Relaxed point defects in ScMg3 (I-43m)

Each is one defect in a periodic cell, named by the atoms that it adds and removes. Nearby atoms may have rearranged, and its site needn't be the most stable one. Unless it was free, the lattice is the bulk crystal's, which may come from another functional.

One interstitial H atom (HMg12Sc4), relaxed in PBE with the lattice free:
17
Lattice="4.5498 4.5498 -4.5498 4.5498 4.5498 4.5498 4.5498 -4.5498 4.5498" pbc="T T T"
Mg 5.664 3.432 -1.168
Sc 1.148 1.143 1.142
Mg 5.713 1.11 1.109
Mg 7.986 3.383 1.109
Sc 7.953 7.948 1.142
Mg 3.437 3.432 1.158
Mg 5.664 5.659 1.158
Mg 5.664 -1.167 3.431
Mg 7.986 1.11 3.382
Mg 3.437 1.159 3.431
Sc 5.698 3.398 3.397
Mg 10.263 3.432 3.431
Mg 7.937 5.659 3.431
H 4.55 4.546 4.545
Mg 5.664 1.159 5.658
Mg 7.937 3.432 5.658
Sc 7.953 1.143 7.947
